Relaxed structures from a DFT study of one CH4 molecule in hydrogenated amorphous silicon carbonitride (SiCN:H) with 21% H (modelled as Si46N32C26H28)

They can include metastable forms, forms that only their symmetry keeps from distorting, and reference structures, such as a clean host or a free molecule. Many lattices were held, and may come from another functional. Learned potentials proposed many of the starting structures, and made any amorphous part.

A cell of the film with one added CH4 (27 C, 32 H, 32 N and 46 Si atoms), relaxed in r2SCAN+rVV10:
137
Lattice="11.1336 0.1343 0.0898 0.134 11.1444 -0.0813 0.0886 -0.0813 11.3627" pbc="T T T"
H 1.162 1.825 0.246
C 9.138 2.02 0.157
C 9.412 6.463 0.185
H 4.227 6.766 0.31
C 10.8 10.43 0.273
H 10.164 5.691 0.388
Si 1.434 10.528 0.431
C 4.754 10.754 0.397
Si 7.659 6.073 0.493
H 2.007 4.762 0.609
H 10.1 2.069 0.675
H 8.397 2.394 0.843
C 1.62 1.112 0.943
Si 3.487 1.156 0.924
N 6.899 7.608 0.865
C 9.619 7.807 0.908
C 8.214 10.472 0.931
Si 6.225 3.597 0.964
Si 6.465 0.192 1.115
Si 4.012 9.04 1.181
N 6.348 1.961 1.534
N 7.542 4.66 1.5
Si 7.978 8.743 1.54
H 0.959 6.524 1.644
H 4.9 5.461 1.785
Si 9.82 10.759 1.763
C 2.345 9.617 1.877
H 3.944 4.025 2.086
C 4.971 4.41 2.108
N 0.478 6.57 2.541
N 10.27 1.058 2.621
Si 10.07 7.458 2.565
N 6.299 10.992 2.644
Si 0.914 1.334 2.656
C 3.739 1.381 2.749
N 4.764 8.424 2.651
Si 5.52 1.362 2.969
N 10.423 9.288 3.04
N 1.611 3.039 3.104
N 9.87 3.839 3.14
Si 8.424 4.737 3.05
N 8.84 6.422 3.307
Si 1.073 9.445 3.295
Si 3.184 10.838 3.271
Si 5.835 9.608 3.397
C 7.521 8.822 3.549
Si 9.688 2.168 3.733
N 3.051 6.312 3.769
Si 5.57 4.66 3.934
Si 1.392 6.711 3.947
C 1.297 -0.011 3.964
Si 3.047 2.561 4.03
Si 0.3 3.815 3.953
Si 4.341 7.441 4.024
H 10.023 9.53 3.958
H 8.098 9.613 4.042
C 5.829 6.453 4.346
Si 7.58 7.149 4.318
C 4.474 10.331 4.449
C 7.256 4.078 4.535
N 5.724 1.654 4.612
N 1.253 8.303 4.6
N 11.033 2.489 4.797
N 8.685 1.614 5.043
Si 2.937 5.118 4.997
C 1.028 5.207 5.03
C 4.239 3.911 5.085
Si 7.131 2.305 5.282
H 5.779 6.318 5.441
Si 4.444 0.766 5.466
N 2.853 1.571 5.47
Si 1.389 0.56 5.737
H 10.064 4.6 5.921
N 8.092 6.612 5.912
C 3.833 8.036 5.875
H 6.328 9.016 6.024
Si 4.92 9.501 6.033
Si 9.989 2.252 6.116
Si 2.073 8.633 6.137
Si 7.796 4.917 6.214
H 4.145 7.224 6.549
C 9.431 4.002 6.593
H 2.925 5.706 6.563
N 2.103 10.295 6.604
H 7.803 7.215 6.684
H 9.838 8.253 6.659
N 0.067 1.147 6.795
Si 1.315 5.73 6.795
N 6.535 2.198 6.932
H 8.698 10.866 6.968
C 4.861 11.127 6.975
Si 5.401 3.513 7.068
C 1.167 7.491 7.382
N 6.544 4.762 7.505
C 7.864 10.68 7.645
Si 6.338 0.62 7.777
H 1.305 4.649 7.797
Si 3.239 10.896 7.848
Si 10.438 7.765 7.917
H 2.578 2.062 8.201
Si 9.919 4.416 8.289
H 1.761 7.463 8.316
N 4.435 3.183 8.441
Si 0.355 1.485 8.456
N 10 6.125 8.458
H 3.67 3.824 8.642
C 2.156 1.172 8.689
N 11.027 3.301 9.007
N 3.9 9.816 9.022
Si 8.211 9.92 9.237
N 8.603 3.864 9.273
Si 7.036 4.58 9.296
N 10.207 1.002 9.439
C 9.553 8.517 9.404
N 5.727 0.858 9.466
H 3.228 9.382 9.648
H 2.446 1.281 9.735
Si 9.019 6.759 9.767
Si 5.097 2.408 9.89
Si 9.626 2.594 9.895
N 6.609 9.289 9.899
C 7.197 6.243 10.017
Si 5.268 10.436 9.964
H 1.508 4.252 10.333
H 3.678 7.675 10.365
N 6.19 3.595 10.531
H 3.089 5.105 10.549
Si 6.24 7.755 10.645
H 0.759 7.86 10.64
H 2.214 10.013 10.58
Si 9.34 0.153 10.741
H 1.561 5.955 10.831
C 2.065 4.989 10.92
Si 10.581 8.687 10.991
N 3.924 2.279 11.123
H 3.326 3.098 11.214
C 4.411 7.662 11.177

A cell of the film with one added CH4 (27 C, 32 H, 32 N and 46 Si atoms), relaxed in r2SCAN+rVV10:
137
Lattice="11.1336 0.1343 0.0898 0.134 11.1444 -0.0813 0.0886 -0.0813 11.3627" pbc="T T T"
H 1.196 1.537 0.254
C 9.198 1.855 0.261
C 9.406 6.273 0.296
H 4.211 6.583 0.314
C 10.854 10.205 0.379
H 10.156 5.504 0.513
C 4.813 10.576 0.474
Si 7.654 5.9 0.591
Si 1.497 10.262 0.583
H 10.16 1.904 0.777
C 1.676 0.873 0.984
Si 3.538 0.963 0.986
H 8.454 2.203 0.959
Si 6.266 3.419 1.049
N 6.897 7.439 0.951
C 9.581 7.613 1.042
C 8.259 10.283 1.012
Si 6.654 11.159 1.114
Si 4.063 8.854 1.268
N 6.393 1.784 1.606
N 7.567 4.488 1.601
Si 7.989 8.559 1.637
H 0.982 6.453 1.672
H 4.948 5.288 1.85
Si 9.861 10.564 1.852
C 2.415 9.407 2.021
H 3.976 3.863 2.156
C 5.007 4.237 2.177
N 0.52 6.413 2.58
N 10.319 0.871 2.69
Si 0.965 1.14 2.692
Si 10.098 7.277 2.675
N 4.831 8.251 2.732
N 6.36 10.822 2.728
C 3.783 1.194 2.808
Si 5.564 1.187 3.037
N 1.643 2.837 3.137
Si 8.465 4.556 3.141
N 10.459 9.11 3.138
N 9.908 3.649 3.196
N 8.892 6.231 3.43
Si 1.114 9.27 3.392
Si 3.228 10.653 3.36
Si 5.888 9.441 3.481
C 7.563 8.641 3.639
Si 9.74 1.982 3.802
N 3.103 6.158 3.824
C 1.47 10.969 3.943
Si 0.343 3.626 3.989
Si 5.615 4.486 4
Si 1.441 6.541 3.983
Si 3.089 2.387 4.07
Si 4.397 7.274 4.101
H 8.15 9.43 4.121
H 10.066 9.354 4.059
C 5.875 6.274 4.428
Si 7.622 6.972 4.416
C 4.531 10.163 4.525
C 7.302 3.907 4.614
N 5.772 1.497 4.675
N 1.29 8.118 4.675
N 11.079 2.32 4.871
Si 2.978 4.944 5.03
C 1.07 5.021 5.033
N 8.732 1.436 5.108
C 4.274 3.738 5.123
Si 7.183 2.138 5.346
Si 4.5 0.607 5.524
N 2.904 1.415 5.518
H 5.815 6.127 5.521
Si 1.441 0.412 5.781
H 10.113 4.424 5.998
N 8.131 6.447 6.013
C 3.887 7.863 5.956
H 6.378 8.85 6.109
Si 4.971 9.34 6.11
Si 10.03 2.079 6.185
Si 2.127 8.461 6.189
Si 7.843 4.747 6.295
H 2.942 5.521 6.597
H 4.197 7.045 6.622
N 2.243 10.154 6.57
C 9.475 3.828 6.669
Si 1.326 5.529 6.794
H 7.798 7.03 6.783
H 9.837 8.138 6.784
N 0.108 0.974 6.869
N 6.61 2.034 7
H 8.745 10.625 7.017
C 4.953 10.985 7.031
Si 5.471 3.341 7.15
C 1.171 7.27 7.407
N 6.597 4.597 7.588
C 7.94 10.509 7.743
H 1.304 4.444 7.793
Si 6.423 0.461 7.854
Si 3.325 10.802 7.873
Si 10.434 7.569 8.012
H 2.618 1.989 8.135
H 0.2 9.761 8.156
H 1.763 7.168 8.337
Si 9.942 4.251 8.367
Si 0.411 1.394 8.514
N 4.511 3.018 8.524
N 9.982 5.949 8.543
H 1.877 9.323 8.518
C 2.231 1.11 8.664
H 3.748 3.662 8.72
C 0.939 9.602 8.939
N 11.079 3.188 9.1
N 3.954 9.761 9.107
Si 8.267 9.733 9.335
N 8.637 3.692 9.36
Si 7.068 4.404 9.385
N 5.821 0.705 9.549
N 10.285 0.899 9.541
C 9.536 8.294 9.527
H 1.016 10.486 9.544
H 0.723 8.763 9.572
H 2.561 1.245 9.697
H 3.274 9.412 9.778
Si 9.013 6.559 9.871
Si 5.158 2.237 9.972
Si 9.685 2.464 10.01
N 6.653 9.122 9.981
Si 5.341 10.294 10.042
C 7.197 6.059 10.115
H 3.701 7.586 10.415
N 6.237 3.419 10.625
Si 6.26 7.588 10.723
Si 9.556 11.138 10.733
H 0.68 7.497 10.878
H 2.359 9.592 10.855
Si 10.551 8.454 11.135
N 3.958 2.098 11.183
C 4.424 7.502 11.232
H 3.351 2.911 11.277

A cell of the film (26 C, 28 H, 32 N and 46 Si atoms), relaxed in r2SCAN+rVV10:
132
Lattice="11.1336 0.1343 0.0898 0.134 11.1444 -0.0813 0.0886 -0.0813 11.3627" pbc="T T T"
C 9.148 1.776 0.086
H 3.044 3.223 0.121
Si 10.974 8.313 0.07
H 9.973 2.491 0.209
H 1.233 7.659 0.172
C 9.546 6.179 0.281
H 4.296 6.606 0.278
C 10.852 10.165 0.271
H 1.003 1.689 0.441
Si 7.751 5.938 0.435
C 4.628 10.677 0.455
Si 1.446 10.421 0.607
C 8.012 10.397 0.623
H 8.335 2.178 0.702
H 10.169 5.362 0.665
N 7.013 7.501 0.797
Si 9.494 0.223 1.047
Si 3.358 1.129 1.035
Si 6.136 3.548 1.008
Si 6.298 0.11 1.09
C 9.723 7.521 1.061
C 1.495 1.019 1.158
Si 4.001 8.869 1.231
N 6.278 1.876 1.526
N 7.503 4.553 1.486
Si 8.078 8.626 1.506
H 4.872 5.389 1.924
H 1.019 6.041 2.003
C 2.368 9.443 1.971
H 3.892 3.97 2.216
C 4.927 4.328 2.219
N 10.11 0.898 2.542
N 6.323 10.875 2.628
N 4.78 8.243 2.698
C 3.733 1.274 2.836
Si 10.138 7.189 2.766
Si 0.762 1.229 2.91
N 0.474 6.126 2.862
Si 5.517 1.244 3.004
Si 8.357 4.613 3.069
N 9.817 3.744 3.152
H 9.9 9.548 3.215
N 1.704 3.04 3.27
N 10.568 8.79 3.317
Si 3.191 10.691 3.304
N 8.796 6.248 3.366
Si 1.066 9.206 3.435
Si 5.864 9.465 3.378
C 7.583 8.722 3.515
Si 9.547 2.054 3.62
C 1.434 10.935 3.917
Si 0.305 3.772 4.018
Si 5.538 4.545 4.046
H 8.152 9.514 4.019
N 3.076 6.085 4.064
Si 4.362 7.262 4.127
Si 3.089 2.481 4.157
Si 1.419 6.472 4.26
C 5.888 6.331 4.424
Si 7.624 7.035 4.37
C 4.538 10.194 4.488
N 5.768 1.505 4.644
N 11.005 2.256 4.559
C 7.246 3.942 4.572
N 1.465 8.126 4.729
N 8.643 1.446 5.02
C 4.264 3.763 5.241
Si 7.129 2.201 5.334
C 0.981 5.051 5.448
Si 4.533 0.618 5.511
N 2.923 1.377 5.54
Si 2.961 5.013 5.465
H 5.842 6.207 5.52
Si 1.525 0.292 5.714
Si 10.048 1.994 5.966
N 8.217 6.472 5.964
C 4.079 7.911 5.979
H 6.561 9 5.992
Si 5.111 9.389 6.049
H 10.152 4.367 6.12
Si 7.836 4.765 6.232
Si 2.321 8.421 6.205
N 0.12 0.868 6.586
C 9.447 3.678 6.605
H 4.385 7.097 6.643
N 2.274 10.11 6.608
H 3.206 5.625 6.792
H 7.938 7.022 6.779
H 10.115 8.601 6.948
N 6.455 2.166 6.975
Si 5.291 3.493 7.032
C 5.045 10.973 7.046
Si 0.74 5.617 7.375
N 6.516 4.694 7.491
C 1.39 7.43 7.515
Si 3.327 10.784 7.846
Si 6.215 0.806 8.045
H 8.613 0.068 8.108
H 1.716 4.728 8.072
Si 11.099 8.664 8.065
H 2.358 1.976 8.183
Si 0.317 0.718 8.272
N 4.313 3.22 8.438
Si 9.829 3.752 8.381
H 2.032 7.39 8.414
H 3.455 3.771 8.476
C 2.112 1.009 8.63
N 10.439 5.389 8.575
N 11.16 10.347 8.651
C 7.869 0.444 8.834
N 10.399 2.13 8.921
N 3.819 9.683 9.063
N 8.402 3.541 9.313
Si 6.982 4.521 9.276
N 5.365 0.908 9.593
H 2.295 1.108 9.704
Si 8.827 1.891 9.672
C 10.407 8.027 9.67
H 3.063 9.337 9.652
Si 9.539 6.418 9.759
C 7.436 6.163 9.937
N 6.498 9.261 9.883
Si 4.825 2.509 9.973
Si 10.181 9.851 9.954
Si 5.08 10.384 10.036
Si 7.974 10.2 10.059
H 3.757 7.553 10.357
N 6.015 3.63 10.569
Si 6.323 7.638 10.601
H 2.283 10.036 10.745
N 3.692 2.325 11.24
C 4.487 7.515 11.172

A cell of the film (26 C, 28 H, 32 N and 46 Si atoms), relaxed in r2SCAN+rVV10:
132
Lattice="11.1336 0.1343 0.0898 0.134 11.1444 -0.0813 0.0886 -0.0813 11.3627" pbc="T T T"
C 9.162 1.878 0.226
C 9.43 6.322 0.249
H 1.174 1.678 0.309
C 10.822 10.282 0.337
H 10.185 5.553 0.448
H 4.235 6.614 0.357
Si 1.455 10.383 0.497
C 4.771 10.616 0.459
Si 7.678 5.933 0.557
H 10.121 1.927 0.748
H 8.418 2.248 0.911
N 6.915 7.467 0.929
C 1.637 0.969 1.007
Si 3.503 1.022 0.988
Si 6.247 3.456 1.029
C 9.633 7.666 0.975
C 8.234 10.331 0.995
Si 6.619 11.195 1.095
Si 4.029 8.897 1.244
N 6.365 1.82 1.597
N 7.563 4.519 1.566
Si 7.996 8.601 1.603
H 0.983 6.409 1.7
Si 9.84 10.615 1.826
H 4.934 5.325 1.853
C 2.365 9.475 1.943
H 3.964 3.897 2.149
C 4.994 4.272 2.173
N 0.5 6.427 2.597
Si 10.09 7.315 2.63
N 10.289 0.913 2.687
Si 0.933 1.191 2.721
N 4.784 8.281 2.714
N 6.316 10.85 2.705
C 3.758 1.241 2.812
Si 5.54 1.22 3.032
Si 8.445 4.594 3.116
N 10.443 9.145 3.104
N 1.631 2.895 3.169
N 9.889 3.694 3.205
Si 3.204 10.696 3.336
N 8.862 6.279 3.374
Si 1.092 9.304 3.36
Si 5.855 9.466 3.46
C 7.541 8.68 3.612
Si 9.708 2.024 3.8
N 3.073 6.171 3.832
C 1.452 10.992 3.949
Si 0.32 3.671 4.016
Si 5.592 4.52 4
Si 1.413 6.569 4.006
H 10.043 9.387 4.022
Si 3.067 2.419 4.094
Si 4.362 7.301 4.089
H 8.118 9.472 4.104
C 5.85 6.313 4.412
Si 7.602 7.008 4.384
C 4.496 10.19 4.512
C 7.278 3.937 4.601
N 5.745 1.513 4.675
N 1.274 8.161 4.662
N 11.053 2.345 4.862
N 8.706 1.473 5.112
Si 2.956 4.977 5.059
C 1.047 5.066 5.088
C 4.26 3.772 5.151
Si 7.151 2.164 5.348
Si 4.465 0.624 5.53
N 2.875 1.43 5.534
H 5.8 6.179 5.507
Si 1.41 0.421 5.802
C 3.852 7.895 5.939
H 10.089 4.458 5.99
N 8.115 6.471 5.977
H 6.349 8.875 6.089
Si 4.941 9.36 6.098
Si 10.012 2.112 6.184
Si 2.093 8.493 6.199
Si 7.821 4.776 6.281
H 2.939 5.566 6.625
H 4.164 7.083 6.612
C 9.456 3.861 6.663
H 7.825 7.074 6.749
H 9.854 8.12 6.725
N 2.123 10.154 6.667
N 0.093 1.014 6.865
Si 1.329 5.592 6.852
N 6.551 2.057 6.996
H 8.716 10.731 7.036
C 4.882 10.985 7.039
Si 5.422 3.376 7.133
C 1.184 7.352 7.441
N 6.569 4.62 7.571
C 7.883 10.544 7.714
Si 6.355 0.482 7.844
H 1.315 4.511 7.857
Si 3.259 10.755 7.91
Si 10.455 7.627 7.981
H 2.611 1.922 8.271
Si 9.946 4.278 8.36
H 1.777 7.321 8.376
Si 0.384 1.356 8.526
N 4.454 3.053 8.506
N 10.016 5.989 8.52
H 3.699 3.706 8.706
C 2.183 1.032 8.754
N 11.059 3.172 9.086
N 3.919 9.675 9.085
N 8.63 3.726 9.344
Si 8.233 9.782 9.305
Si 7.061 4.438 9.362
N 5.738 0.723 9.531
N 10.237 0.869 9.508
C 9.575 8.377 9.471
H 3.245 9.246 9.712
H 2.471 1.135 9.8
Si 9.038 6.62 9.831
Si 5.112 2.276 9.955
Si 9.657 2.46 9.969
N 6.627 9.151 9.966
Si 5.285 10.297 10.028
C 7.216 6.102 10.081
H 3.696 7.543 10.42
N 6.213 3.454 10.597
H 2.236 9.863 10.648
Si 6.258 7.614 10.708
H 0.776 7.677 10.722
Si 9.501 11.158 10.723
Si 10.606 8.536 11.059
N 3.933 2.156 11.188
C 4.424 7.517 11.236
H 3.327 2.97 11.28

A cell of the film with one added CH4 (27 C, 32 H, 32 N and 46 Si atoms), relaxed in r2SCAN+rVV10:
137
Lattice="11.3335 0.0023 -0.0803 0.0021 11.3326 0.0532 -0.0801 0.0533 11.3846" pbc="T T T"
C 6.982 3.187 0.143
C 5.837 7.472 0.207
N 0.349 1.225 0.296
H 0.039 5.253 0.336
H 6.878 7.805 0.25
H 5.761 6.454 0.593
H 6.886 4.119 0.7
Si 3.285 4.591 0.654
H 4.769 4.556 0.746
Si 10.409 4.251 0.773
H 5.205 8.151 0.782
H 2.694 10.93 0.82
H 8.297 5.625 1.033
C 2.597 2.928 1.055
N 7.1 0.048 1.248
N 4.914 1.445 1.335
N 9.245 1.455 1.323
Si 6.546 1.772 1.425
C 9.883 9.955 1.431
H 1.647 3.212 1.544
Si 10.912 1.518 1.705
C 8.972 5.047 1.674
Si 8.703 11.216 1.928
N 11.121 3.262 1.993
H 1.583 5.773 2.046
C 2.63 5.474 2.2
H 10.302 9.317 2.216
Si 3.735 2.201 2.32
H 9.488 5.805 2.301
H 3.187 6.395 2.428
H 6.538 8.249 2.447
H 1.967 0.642 2.838
N 7.054 2.598 2.815
N 2.973 0.785 2.899
Si 8.038 4.108 3.034
H 6.043 5.361 2.99
H 8.22 8.336 2.953
C 7.186 8.344 3.322
H 2.313 8.555 3.317
C 11.197 1.043 3.562
N 4.217 3.36 3.643
Si 10.911 2.987 3.671
C 8.304 11.271 3.739
Si 2.758 4.417 3.842
C 6.725 5.146 3.841
N 4.943 10.005 3.918
Si 7.882 1.787 4.126
Si 6.774 10.021 4.088
Si 3.772 11.327 4.245
C 9.136 3.231 4.288
N 2.508 8.525 4.318
Si 10.121 11.062 4.446
C 1.322 3.369 4.543
Si 6.917 6.958 4.551
Si 5.689 3.685 4.681
H 4.665 1.002 4.803
H 2.429 6.496 4.77
Si 4.207 8.69 4.835
N 10.865 9.447 4.857
Si 1.207 1.435 4.98
N 2.939 5.647 5.059
N 5.227 7.258 5.098
N 6.739 2.269 5.42
Si 1.326 9.313 5.438
C 2.253 11.202 5.385
N 8.319 7.269 5.634
Si 9.843 8.261 5.829
N 6.926 10.127 5.812
N 10.497 4.788 5.939
N 9.686 0.236 5.981
Si 9.018 3.955 6.022
Si 4.311 6.046 5.984
H 10.898 7.272 6
Si 0.645 3.888 6.233
N 5.146 4.563 6.167
H 10.589 5.624 6.504
C 4.076 9.302 6.535
C 0.473 2.053 6.647
Si 8.379 10.611 6.605
H 3.313 3.121 6.738
N 7.774 4.926 6.875
N 1.518 8.533 6.947
Si 5.671 10.078 6.998
Si 3.069 10.845 7
Si 10.193 1.468 7.075
Si 7.376 1.925 7.068
N 8.956 2.627 7.097
Si 8.402 6.475 7.228
H 1.59 5.848 7.406
C 9.15 9.133 7.393
Si 6.235 4.391 7.49
H 9.822 6.465 7.614
N 3.843 6.666 7.644
Si 3.044 8.302 7.641
N 7.707 0.327 7.695
C 1.194 4.885 7.733
C 4.632 0.075 7.821
C 3.177 2.759 7.762
H 10.089 9.404 7.943
Si 1.65 1.694 8.03
C 6.243 2.734 8.166
Si 4.638 1.817 8.337
H 0.246 5.103 8.25
C 1.774 11.184 8.313
N 6.203 9.27 8.455
N 7.733 7.048 8.703
C 10.323 0.833 8.844
Si 7.825 8.748 8.783
Si 0.123 10.782 8.849
Si 2.219 3.946 8.927
Si 8.662 0.164 9.141
N 5.603 4.948 9.115
Si 4.176 5.824 9.068
H 6.971 6.543 9.146
N 3.352 9.057 9.324
Si 4.874 10.027 9.253
H 7.114 1.66 9.54
C 1.286 2.553 9.654
Si 5.916 3.279 9.938
Si 2.136 10.201 9.925
N 4.614 2.1 10.087
C 8.464 9.86 10.144
C 7.762 1.166 10.247
Si 10.965 2.085 10.171
C 2.887 5.269 10.228
H 2.036 5.968 10.189
N 0.366 9.794 10.194
H 5.42 7.557 10.55
N 5.424 10.732 10.703
N 9.862 3.297 10.766
Si 7.098 10.949 11.048
C 2.764 0.082 11.148
H 10.229 7.903 11.096
Si 4.457 0.759 11.191
Si 1.869 1.719 11.234
Si 10.086 9.384 11.155
Si 8.514 2.376 11.326

A cell of the film with one added CH4 (27 C, 32 H, 32 N and 46 Si atoms), relaxed in r2SCAN+rVV10:
137
Lattice="11.3335 0.0023 -0.0803 0.0021 11.3326 0.0532 -0.0801 0.0533 11.3846" pbc="T T T"
C 6.929 3.21 0.132
H 10.319 8.056 0.119
N 0.32 1.188 0.209
H 0.273 5.014 0.392
H 4.316 7.755 0.407
Si 2.713 4.591 0.598
H 6.831 4.151 0.685
Si 10.5 4.097 0.818
H 2.678 10.938 0.813
C 2.529 2.879 1.045
H 8.458 5.575 1.01
N 7.051 0.029 1.273
N 4.888 1.449 1.322
C 4.028 8.329 1.287
H 2.936 8.412 1.307
H 4.48 9.318 1.252
N 9.172 1.544 1.352
Si 6.516 1.792 1.42
C 10.168 10.437 1.447
Si 10.855 1.137 1.65
H 1.551 3.041 1.644
C 9.087 4.986 1.689
N 11.201 3.062 1.969
Si 8.633 11.324 1.97
C 2.531 5.448 2.249
H 4.375 7.825 2.191
H 10.549 9.72 2.192
Si 3.719 2.195 2.318
H 9.593 5.728 2.34
H 1.564 5.976 2.275
H 3.281 6.235 2.384
H 6.605 8.231 2.42
N 7.023 2.593 2.825
H 1.953 0.649 2.875
N 2.967 0.771 2.897
Si 8.071 4.075 3.029
H 6.075 5.348 2.973
H 8.258 8.321 3.042
C 7.199 8.333 3.338
H 2.324 8.541 3.344
C 11.196 0.936 3.6
Si 10.918 2.843 3.625
N 4.203 3.366 3.612
C 6.751 5.13 3.829
C 8.278 11.262 3.771
Si 2.723 4.368 3.883
N 4.943 10.001 3.966
Si 7.858 1.774 4.136
Si 6.76 10.005 4.12
C 9.149 3.174 4.272
N 2.504 8.491 4.346
Si 3.766 11.32 4.26
C 1.306 3.304 4.544
Si 10.111 11.004 4.494
Si 6.907 6.934 4.57
Si 5.689 3.677 4.671
H 4.644 1.013 4.809
H 2.411 6.462 4.792
Si 4.205 8.662 4.866
N 10.844 9.385 4.881
Si 1.191 1.38 5.008
N 2.927 5.614 5.071
N 5.215 7.22 5.111
N 6.723 2.247 5.417
C 2.255 11.167 5.4
Si 1.324 9.273 5.465
N 8.305 7.242 5.666
N 6.936 10.073 5.843
N 10.482 4.754 5.94
Si 9.835 8.209 5.875
N 9.682 0.171 6.02
Si 9.004 3.919 6.009
Si 4.283 6.014 6.045
H 10.894 7.227 6.056
Si 0.626 3.852 6.223
N 5.135 4.529 6.155
H 10.568 5.574 6.53
C 4.078 9.269 6.559
C 0.453 2.02 6.651
H 3.322 3.076 6.716
Si 8.376 10.558 6.653
N 7.753 4.883 6.872
N 1.522 8.508 6.974
Si 5.674 10.037 7.026
Si 3.07 10.803 7.014
Si 10.176 1.437 7.072
Si 7.361 1.886 7.064
N 8.937 2.587 7.078
Si 8.379 6.424 7.254
H 1.605 5.824 7.364
C 9.153 9.088 7.446
Si 6.201 4.346 7.501
H 9.801 6.41 7.635
N 7.694 0.291 7.718
C 3.176 2.721 7.741
C 1.208 4.866 7.705
N 3.852 6.636 7.695
Si 3.058 8.249 7.66
C 4.629 11.369 7.89
Si 1.642 1.683 8.019
H 10.097 9.355 7.99
C 6.236 2.678 8.156
H 0.271 5.09 8.239
Si 4.631 1.783 8.328
C 1.757 11.168 8.312
N 6.217 9.249 8.494
N 7.731 7.006 8.741
C 10.3 0.819 8.837
Si 7.831 8.706 8.836
Si 0.106 10.778 8.835
Si 2.258 3.948 8.898
N 5.599 4.884 9.094
Si 8.645 0.162 9.163
H 6.974 6.494 9.189
Si 4.358 6.053 9.271
N 3.33 9.06 9.328
Si 4.868 9.997 9.271
H 7.089 1.638 9.558
C 1.275 2.561 9.622
Si 5.888 3.287 9.899
Si 2.132 10.2 9.915
N 4.59 2.093 10.075
Si 10.948 2.088 10.128
H 2.149 6.043 10.14
H 4.871 7.165 10.089
C 2.895 5.223 10.224
N 0.345 9.803 10.2
C 8.477 9.851 10.203
C 7.749 1.168 10.273
N 5.419 10.729 10.709
N 9.857 3.295 10.751
C 2.755 0.075 11.136
Si 7.083 10.95 11.067
Si 4.442 0.762 11.172
Si 1.832 1.687 11.178
Si 10.167 9.565 11.201
Si 8.484 2.421 11.325

A cell of the film with one added CH4 (27 C, 32 H, 32 N and 46 Si atoms), relaxed in r2SCAN+rVV10:
137
Lattice="11.3335 0.0023 -0.0803 0.0021 11.3326 0.0532 -0.0801 0.0533 11.3846" pbc="T T T"
C 6.93 3.213 0.137
H 10.293 8.064 0.081
N 0.319 1.192 0.204
H 1.498 7.909 0.262
H 0.234 5.06 0.398
Si 2.78 4.573 0.602
H 6.836 4.155 0.69
Si 10.494 4.112 0.816
H 2.706 10.947 0.802
H 8.444 5.576 1.016
C 2.533 2.874 1.053
C 1.714 8.364 1.229
H 1.391 9.406 1.228
N 7.054 0.039 1.267
N 4.888 1.45 1.322
N 9.176 1.552 1.354
Si 6.515 1.793 1.421
H 2.788 8.309 1.425
C 10.159 10.437 1.432
Si 10.856 1.145 1.645
H 1.549 3.059 1.642
C 9.076 4.987 1.693
N 11.206 3.075 1.963
H 1.146 7.836 1.996
Si 8.634 11.329 1.963
H 10.531 9.714 2.175
Si 3.722 2.182 2.326
C 2.612 5.433 2.251
H 9.584 5.729 2.342
H 1.617 5.902 2.254
H 3.319 6.262 2.395
H 6.558 8.216 2.432
N 7.027 2.589 2.826
H 1.951 0.644 2.878
N 2.966 0.754 2.888
Si 8.069 4.072 3.031
H 6.072 5.34 2.985
H 8.234 8.3 3.002
C 7.184 8.319 3.329
H 2.343 8.55 3.37
C 11.2 0.941 3.592
Si 10.924 2.85 3.619
N 4.217 3.341 3.632
C 6.751 5.123 3.838
C 8.281 11.257 3.765
Si 2.754 4.359 3.893
N 4.934 9.969 3.938
Si 7.863 1.77 4.135
Si 6.757 9.995 4.109
Si 3.767 11.297 4.246
C 9.153 3.174 4.271
N 2.513 8.478 4.369
C 1.316 3.309 4.537
Si 10.116 11.006 4.488
Si 6.909 6.927 4.574
Si 5.697 3.67 4.685
H 4.662 0.979 4.792
H 2.424 6.453 4.799
Si 4.212 8.651 4.877
N 10.852 9.389 4.88
Si 1.197 1.382 5.002
N 2.941 5.607 5.084
N 5.224 7.215 5.128
N 6.727 2.246 5.419
C 2.259 11.166 5.395
Si 1.331 9.271 5.473
N 8.312 7.243 5.661
N 6.928 10.082 5.834
N 10.489 4.76 5.932
Si 9.837 8.215 5.87
N 9.682 0.18 6.012
Si 9.011 3.927 6.006
Si 4.293 6.013 6.062
H 10.898 7.236 6.057
Si 0.634 3.859 6.217
N 5.144 4.528 6.167
H 10.577 5.585 6.515
C 0.457 2.027 6.644
C 4.083 9.276 6.563
Si 8.373 10.567 6.641
H 3.33 3.083 6.718
N 7.76 4.891 6.872
N 1.524 8.511 6.985
Si 5.675 10.046 7.029
Si 3.075 10.811 7.011
Si 10.177 1.447 7.064
Si 7.364 1.895 7.064
N 8.94 2.597 7.076
Si 8.388 6.431 7.253
H 1.605 5.832 7.367
C 9.149 9.098 7.435
Si 6.212 4.355 7.51
H 9.81 6.416 7.632
N 7.692 0.298 7.71
C 3.181 2.727 7.741
C 1.213 4.872 7.705
N 3.863 6.644 7.712
Si 3.062 8.256 7.667
C 4.629 0.044 7.841
Si 1.646 1.693 8.015
H 10.092 9.369 7.979
C 6.242 2.687 8.16
H 0.273 5.09 8.237
Si 4.636 1.79 8.332
C 1.757 11.179 8.3
N 6.214 9.254 8.494
N 7.737 7.015 8.737
C 10.297 0.835 8.828
Si 7.83 8.715 8.829
Si 0.1 10.794 8.81
Si 2.264 3.952 8.897
N 5.612 4.897 9.105
Si 8.643 0.172 9.156
H 6.99 6.495 9.192
Si 4.368 6.065 9.292
N 3.324 9.067 9.33
Si 4.864 9.998 9.276
H 7.095 1.65 9.554
C 1.277 2.567 9.62
Si 5.894 3.293 9.904
Si 2.122 10.211 9.902
N 4.598 2.099 10.078
Si 10.948 2.097 10.124
C 2.914 5.209 10.227
H 2.166 6.03 10.168
H 4.845 7.168 10.152
N 0.329 9.818 10.169
C 8.472 9.863 10.19
C 7.749 1.174 10.271
N 9.857 3.302 10.75
N 5.413 10.719 10.72
C 2.756 0.084 11.123
Si 7.081 10.955 11.063
Si 4.444 0.762 11.171
Si 1.832 1.691 11.177
Si 10.154 9.576 11.177
Si 8.485 2.425 11.326
